Relaxed point defects in Ta5Si3 (I4/mcm)

Each is one defect in a periodic cell, named by the atoms that it adds and removes. Nearby atoms may have rearranged, and its site needn't be the most stable one. Unless it was free, the lattice is the bulk crystal's, which may come from another functional.

V in place of one Ta atom (Si18Ta29V), relaxed in PBEsol:
48
Lattice="0 9.922 0 -9.922 0 0 4.961 -4.961 7.6021" pbc="T T T"
Si -1.619 3.342 0.068
Si -8.303 6.58 0.068
Ta -4.961 0 1.267
Si 0 0 1.267
Si -4.961 4.961 1.267
V 0 4.961 1.267
Si -6.597 -1.636 2.545
Ta -2.185 -0.753 2.537
Ta -7.737 0.753 2.537
Si -3.325 1.636 2.545
Ta -0.752 2.188 2.535
Ta -5.714 2.776 2.537
Si -8.303 3.342 2.466
Ta -2.773 4.209 2.535
Ta -7.149 5.713 2.535
Si -1.619 6.58 2.466
Ta -4.208 7.146 2.537
Ta 0.752 7.734 2.535
Ta 0 4.961 3.732
Ta -4.961 0 3.828
Si 0 0 3.801
Si -4.961 4.961 3.801
Si -1.635 3.326 5.047
Si 1.635 6.595 5.047
Ta -5.712 -2.776 5.076
Ta -0.751 -2.185 5.06
Si -3.326 -1.635 5.089
Ta 2.185 -0.751 5.076
Ta -2.185 0.751 5.076
Si -6.595 1.635 5.089
Ta 0.751 2.185 5.06
Ta -4.21 2.776 5.076
Ta 2.776 4.21 5.06
Ta -2.776 5.712 5.06
Si 0 0 6.335
Si -4.961 4.961 6.335
Ta 0 4.961 6.309
Ta -4.961 0 6.404
Ta 2.776 -4.208 7.6
Si -1.636 -3.325 7.591
Ta -4.209 -2.773 7.601
Ta 0.753 -2.185 7.6
Ta -2.188 -0.752 7.601
Ta 2.188 0.752 7.601
Ta -0.753 2.185 7.6
Ta 4.209 2.773 7.601
Si 1.636 3.325 7.591
Ta -2.776 4.208 7.6

V in place of one Si atom (Si17Ta30V), relaxed in PBEsol:
48
Lattice="0 9.922 0 -9.922 0 0 4.961 -4.961 7.6021" pbc="T T T"
Ta -4.205 2.785 0.02
Ta -7.135 4.213 0.019
Ta -2.777 5.715 0.02
Ta -5.707 7.143 0.019
Ta -4.955 0.003 1.269
V 0.005 0.003 1.269
Si -4.956 4.964 1.269
Ta 0.005 4.964 1.269
Si -6.593 -1.624 2.541
Si -3.319 1.63 2.542
Ta -5.707 2.785 2.519
Si 1.632 3.327 2.542
Ta -2.777 4.213 2.518
Ta -7.135 5.715 2.518
Si -1.622 6.601 2.542
Ta -4.205 7.143 2.518
Ta -2.172 -0.755 2.568
Ta -7.739 0.761 2.568
Ta -0.753 2.18 2.568
Ta 0.764 7.748 2.569
Ta -4.956 0.003 3.806
Si 0.005 0.003 3.79
Si -4.956 4.964 3.79
Ta 0.005 4.964 3.806
Ta -5.707 -2.773 5.033
Ta -4.204 2.779 5.033
Ta 2.781 4.213 5.033
Ta -2.77 5.715 5.033
Ta -0.746 -2.183 5.107
Si -3.32 -1.633 5.07
Ta 2.191 -0.748 5.107
Ta -2.18 0.754 5.107
Si -6.591 1.639 5.07
Ta 0.757 2.188 5.107
Si -1.631 3.328 5.07
Si 1.641 6.6 5.07
Ta -4.956 0.003 6.334
Si 0.005 0.003 6.35
Si -4.956 4.964 6.35
Ta 0.005 4.964 6.334
Ta 2.789 -4.2 7.571
Si -1.632 -3.331 7.598
Ta -4.197 -2.781 7.571
Si 3.339 -1.634 7.598
Si -3.328 1.64 7.598
Ta 4.208 2.787 7.572
Si 1.642 3.336 7.598
Ta -2.778 4.205 7.572
